Relaxed structures from a DFT study of AlH(Me-amd) adsorbed on Rh(111)

They can include metastable forms and reference structures, such as a clean host or a free molecule. Learned potentials proposed many of the starting structures, and made any amorphous part.

A slab (AlC4H10N2Rh64), relaxed in rev-vdW-DF2 with the first 32 atoms held:
81
Lattice="10.7803 0 0 -5.3901 9.336 0 0 0 25" pbc="T T F"
Rh 0 1.556 6
Rh 2.695 1.556 6
Rh 5.39 1.556 6
Rh 8.085 1.556 6
Rh -1.347 3.89 6
Rh 1.347 3.89 6
Rh 4.043 3.89 6
Rh 6.738 3.89 6
Rh -2.695 6.224 6
Rh 0 6.224 6
Rh 2.695 6.224 6
Rh 5.39 6.224 6
Rh -4.043 8.558 6
Rh -1.348 8.558 6
Rh 1.348 8.558 6
Rh 4.043 8.558 6
Rh 1.347 0.778 8.2
Rh 4.043 0.778 8.2
Rh 6.738 0.778 8.2
Rh 9.433 0.778 8.2
Rh 0 3.112 8.2
Rh 2.695 3.112 8.2
Rh 5.39 3.112 8.2
Rh 8.085 3.112 8.2
Rh -1.347 5.446 8.2
Rh 1.347 5.446 8.2
Rh 4.043 5.446 8.2
Rh 6.738 5.446 8.2
Rh -2.695 7.78 8.2
Rh 0 7.78 8.2
Rh 2.695 7.78 8.2
Rh 5.39 7.78 8.2
Rh 2.691 0.003 10.365
Rh 5.393 0.004 10.364
Rh 8.077 0.012 10.38
Rh 10.771 0.005 10.366
Rh 1.337 2.336 10.371
Rh 4.041 2.341 10.356
Rh 6.736 2.335 10.39
Rh 9.418 2.335 10.379
Rh -0.009 4.666 10.37
Rh 2.693 4.669 10.371
Rh 5.383 4.666 10.356
Rh 8.083 4.663 10.364
Rh -1.352 7.005 10.367
Rh 1.344 7.011 10.37
Rh 4.035 7.01 10.371
Rh 6.733 7.004 10.365
Rh 5.338 1.546 12.547
Rh 0.019 1.562 12.536
Rh 2.692 1.56 12.532
Rh -1.347 3.908 12.534
Rh 1.34 3.896 12.537
Rh 4.027 3.899 12.538
Rh 6.721 3.94 12.547
Rh -2.703 6.232 12.536
Rh -0.006 6.228 12.535
Rh 2.686 6.228 12.537
Rh 5.385 6.225 12.532
Rh 1.332 8.548 12.534
Rh 4.047 8.539 12.536
Rh -4.046 8.56 12.531
Rh -1.358 8.56 12.536
Rh 8.131 1.53 12.67
H 8.46 1.341 14.247
Al 6.754 2.324 14.506
H -2.8 5.229 15.629
H -0.522 9.13 15.631
N 5.833 1.586 16.027
N 6.923 3.492 16.027
C 4.868 0.577 16.403
C 7.305 4.835 16.401
H 3.841 0.978 16.466
H 6.44 5.518 16.463
C 6.064 2.719 16.704
H 5.121 0.104 17.368
H 7.841 4.856 17.366
H 4.442 3.597 17.763
C 5.398 3.096 17.986
H 5.176 2.209 18.592
H 6.016 3.793 18.565

A slab (AlC4H10N2Rh64), relaxed in rev-vdW-DF2 with the first 32 atoms held:
81
Lattice="10.7803 0 0 -5.3901 9.336 0 0 0 25" pbc="T T F"
Rh 0 1.556 6
Rh 2.695 1.556 6
Rh 5.39 1.556 6
Rh 8.085 1.556 6
Rh -1.347 3.89 6
Rh 1.347 3.89 6
Rh 4.043 3.89 6
Rh 6.738 3.89 6
Rh -2.695 6.224 6
Rh 0 6.224 6
Rh 2.695 6.224 6
Rh 5.39 6.224 6
Rh -4.043 8.558 6
Rh -1.348 8.558 6
Rh 1.348 8.558 6
Rh 4.043 8.558 6
Rh 1.347 0.778 8.2
Rh 4.043 0.778 8.2
Rh 6.738 0.778 8.2
Rh 9.433 0.778 8.2
Rh 0 3.112 8.2
Rh 2.695 3.112 8.2
Rh 5.39 3.112 8.2
Rh 8.085 3.112 8.2
Rh -1.347 5.446 8.2
Rh 1.347 5.446 8.2
Rh 4.043 5.446 8.2
Rh 6.738 5.446 8.2
Rh -2.695 7.78 8.2
Rh 0 7.78 8.2
Rh 2.695 7.78 8.2
Rh 5.39 7.78 8.2
Rh 2.683 0.002 10.372
Rh 5.391 0.002 10.371
Rh 1.338 2.334 10.37
Rh 4.037 2.34 10.37
Rh 6.737 2.333 10.371
Rh 9.428 2.334 10.366
Rh -0.005 4.673 10.366
Rh 2.695 4.671 10.357
Rh 5.379 4.671 10.356
Rh 8.078 4.673 10.366
Rh -1.354 7.006 10.368
Rh 1.348 7.011 10.361
Rh 4.037 7.011 10.39
Rh 6.726 7.012 10.361
Rh 2.695 9.333 10.38
Rh 5.378 9.331 10.382
Rh 0.002 1.583 12.534
Rh 2.689 1.562 12.535
Rh 5.377 1.566 12.536
Rh 8.064 1.585 12.536
Rh -1.357 3.901 12.53
Rh 1.34 3.9 12.534
Rh 4.033 3.889 12.538
Rh 6.725 3.899 12.533
Rh -2.702 6.231 12.536
Rh -0.011 6.228 12.534
Rh 2.65 6.205 12.542
Rh 5.418 6.201 12.547
Rh -4.033 8.565 12.537
Rh -1.358 8.562 12.536
Rh 1.316 8.567 12.536
Rh 4.031 8.62 12.668
H 4.001 9.001 14.246
Al 4.033 7.031 14.506
H 0.877 6.707 15.591
H -3.641 6.563 15.659
N 2.905 6.594 16.005
N 5.101 6.557 16.034
H 6.573 5.077 16.449
H 1.352 5.184 16.369
C 6.442 6.173 16.413
C 1.539 6.272 16.353
C 3.987 6.193 16.685
H 1.254 6.694 17.333
H 6.728 6.594 17.393
H 3.985 4.314 17.68
C 3.959 5.385 17.941
H 3.041 5.57 18.512
H 4.834 5.598 18.568

A slab (AlC4H10N2Rh64), relaxed in rev-vdW-DF2 with the first 32 atoms held:
81
Lattice="10.7803 0 0 -5.3901 9.336 0 0 0 25" pbc="T T F"
Rh 0 1.556 6
Rh 2.695 1.556 6
Rh 5.39 1.556 6
Rh 8.085 1.556 6
Rh -1.347 3.89 6
Rh 1.347 3.89 6
Rh 4.043 3.89 6
Rh 6.738 3.89 6
Rh -2.695 6.224 6
Rh 0 6.224 6
Rh 2.695 6.224 6
Rh 5.39 6.224 6
Rh -4.043 8.558 6
Rh -1.348 8.558 6
Rh 1.348 8.558 6
Rh 4.043 8.558 6
Rh 1.347 0.778 8.2
Rh 4.043 0.778 8.2
Rh 6.738 0.778 8.2
Rh 9.433 0.778 8.2
Rh 0 3.112 8.2
Rh 2.695 3.112 8.2
Rh 5.39 3.112 8.2
Rh 8.085 3.112 8.2
Rh -1.347 5.446 8.2
Rh 1.347 5.446 8.2
Rh 4.043 5.446 8.2
Rh 6.738 5.446 8.2
Rh -2.695 7.78 8.2
Rh 0 7.78 8.2
Rh 2.695 7.78 8.2
Rh 5.39 7.78 8.2
Rh 2.687 0 10.358
Rh 8.083 0.001 10.366
Rh 10.773 0.004 10.368
Rh -1.345 2.339 10.359
Rh 4.033 2.341 10.359
Rh 6.737 2.34 10.362
Rh 1.339 2.357 10.387
Rh -2.695 4.678 10.359
Rh -0.002 4.672 10.395
Rh 2.685 4.681 10.374
Rh 5.384 4.674 10.365
Rh -1.335 6.991 10.386
Rh 1.346 6.995 10.376
Rh 4.026 6.998 10.377
Rh 6.733 7.003 10.37
Rh -0.004 9.334 10.358
Rh -0.018 1.546 12.537
Rh 2.689 1.538 12.518
Rh 5.384 1.562 12.52
Rh 8.084 1.569 12.534
Rh 4.076 3.887 12.518
Rh 6.738 3.895 12.532
Rh -2.728 6.232 12.537
Rh 5.372 6.227 12.535
Rh -4.057 8.561 12.533
Rh -1.374 8.577 12.518
Rh 1.348 8.602 12.514
Rh 4.029 8.558 12.532
Rh -1.389 3.88 12.569
Rh 1.391 3.867 12.614
Rh -0.008 6.283 12.615
Rh 2.669 6.218 12.703
C 1.858 5.755 14.635
N 1.618 4.308 14.652
Al -0.34 4.486 14.715
N 0.485 6.271 14.653
H 3.577 3.535 15.021
H 0.81 8.352 15.021
H 2.217 2.408 15.28
H -0.851 7.752 15.274
C 2.535 3.454 15.397
C 0.211 7.496 15.394
H 3.805 5.851 15.568
H 2.924 7.387 15.564
C 2.81 6.302 15.677
H -1.025 4.09 16.102
H 2.524 3.715 16.47
H 0.425 7.355 16.469
H 2.435 6.09 16.698

A slab (AlC4H10N2Rh64), relaxed in rev-vdW-DF2 with the first 32 atoms held:
81
Lattice="10.7803 0 0 -5.3901 9.336 0 0 0 25" pbc="T T F"
Rh 0 1.556 6
Rh 2.695 1.556 6
Rh 5.39 1.556 6
Rh 8.085 1.556 6
Rh -1.347 3.89 6
Rh 1.347 3.89 6
Rh 4.043 3.89 6
Rh 6.738 3.89 6
Rh -2.695 6.224 6
Rh 0 6.224 6
Rh 2.695 6.224 6
Rh 5.39 6.224 6
Rh -4.043 8.558 6
Rh -1.348 8.558 6
Rh 1.348 8.558 6
Rh 4.043 8.558 6
Rh 1.347 0.778 8.2
Rh 4.043 0.778 8.2
Rh 6.738 0.778 8.2
Rh 9.433 0.778 8.2
Rh 0 3.112 8.2
Rh 2.695 3.112 8.2
Rh 5.39 3.112 8.2
Rh 8.085 3.112 8.2
Rh -1.347 5.446 8.2
Rh 1.347 5.446 8.2
Rh 4.043 5.446 8.2
Rh 6.738 5.446 8.2
Rh -2.695 7.78 8.2
Rh 0 7.78 8.2
Rh 2.695 7.78 8.2
Rh 5.39 7.78 8.2
Rh 9.425 2.331 10.35
Rh 1.346 7.01 10.35
Rh 8.079 0.004 10.368
Rh 10.779 -0.001 10.371
Rh 1.34 2.34 10.368
Rh 4.036 2.338 10.365
Rh 6.735 2.345 10.37
Rh -2.696 4.68 10.386
Rh -0.012 4.675 10.369
Rh 2.686 4.672 10.368
Rh 5.391 4.673 10.368
Rh -1.359 6.996 10.386
Rh 4.042 7.004 10.371
Rh 6.734 7.004 10.371
Rh -2.699 9.333 10.368
Rh -0.011 9.333 10.37
Rh -0.013 1.566 12.531
Rh 2.687 1.564 12.533
Rh 5.381 1.561 12.533
Rh 8.077 1.562 12.533
Rh -1.342 3.866 12.544
Rh 1.344 3.892 12.547
Rh 4.032 3.893 12.533
Rh 6.716 3.882 12.54
Rh 0.024 6.231 12.543
Rh 2.68 6.23 12.531
Rh 5.357 6.23 12.535
Rh -4.064 8.584 12.535
Rh -1.352 8.581 12.54
Rh 1.339 8.563 12.533
Rh 4.026 8.568 12.536
Rh -2.749 6.255 12.677
H -3.099 6.455 14.249
Al -1.388 5.475 14.527
H 8.191 2.557 15.64
H 0.51 8 15.641
N -1.535 4.296 16.039
N -0.447 6.204 16.038
H -1.028 2.267 16.433
C 8.882 2.945 16.402
H 1.557 6.803 16.431
C 0.529 7.206 16.402
C -0.66 5.062 16.705
H 8.37 2.906 17.379
H 0.303 7.665 17.38
H 0.979 4.147 17.703
C 0.04 4.664 17.962
H -0.571 3.974 18.556
H 0.298 5.542 18.567

A slab (AlC4H10N2Rh64), relaxed in rev-vdW-DF2 with the first 32 atoms held:
81
Lattice="10.7803 0 0 -5.3901 9.336 0 0 0 25" pbc="T T F"
Rh 0 1.556 6
Rh 2.695 1.556 6
Rh 5.39 1.556 6
Rh 8.085 1.556 6
Rh -1.347 3.89 6
Rh 1.347 3.89 6
Rh 4.043 3.89 6
Rh 6.738 3.89 6
Rh -2.695 6.224 6
Rh 0 6.224 6
Rh 2.695 6.224 6
Rh 5.39 6.224 6
Rh -4.043 8.558 6
Rh -1.348 8.558 6
Rh 1.348 8.558 6
Rh 4.043 8.558 6
Rh 1.347 0.778 8.2
Rh 4.043 0.778 8.2
Rh 6.738 0.778 8.2
Rh 9.433 0.778 8.2
Rh 0 3.112 8.2
Rh 2.695 3.112 8.2
Rh 5.39 3.112 8.2
Rh 8.085 3.112 8.2
Rh -1.347 5.446 8.2
Rh 1.347 5.446 8.2
Rh 4.043 5.446 8.2
Rh 6.738 5.446 8.2
Rh -2.695 7.78 8.2
Rh 0 7.78 8.2
Rh 2.695 7.78 8.2
Rh 5.39 7.78 8.2
Rh 8.076 0.008 10.349
Rh 5.387 4.665 10.35
Rh 2.686 0.002 10.372
Rh 5.38 0.003 10.373
Rh -1.345 2.33 10.369
Rh 1.342 2.332 10.369
Rh 4.035 2.334 10.372
Rh 6.734 2.338 10.368
Rh -0.006 4.672 10.365
Rh 2.691 4.674 10.368
Rh 8.077 4.679 10.37
Rh -1.359 7.009 10.368
Rh 1.345 7.005 10.367
Rh 4.043 7.009 10.372
Rh 6.728 7.015 10.385
Rh 5.39 9.331 10.387
Rh -0.017 1.582 12.543
Rh 2.698 1.579 12.532
Rh 5.388 1.565 12.536
Rh 8.077 1.562 12.532
Rh -1.357 3.894 12.532
Rh 1.338 3.899 12.532
Rh 4.039 3.899 12.532
Rh 6.728 3.898 12.532
Rh -2.689 6.213 12.541
Rh -0.005 6.228 12.533
Rh 2.679 6.226 12.546
Rh 5.37 6.203 12.542
Rh -1.333 8.564 12.535
Rh 1.343 8.563 12.531
Rh 3.997 8.569 12.547
Rh -4.006 8.584 12.673
H -3.671 8.788 14.248
Al 5.408 7.81 14.525
H 8.919 1.006 15.65
H 6.607 4.887 15.631
N 5.56 6.63 16.036
N 4.476 8.54 16.041
C 8.898 0.212 16.41
H 5.054 4.603 16.444
C 5.926 5.279 16.4
H 2.478 9.151 16.445
C 4.693 7.399 16.708
H 9.133 0.669 17.387
H 6.45 5.243 17.37
H 3.087 6.448 17.728
C 4.007 7.003 17.975
H 4.643 6.346 18.58
H 3.721 7.883 18.563
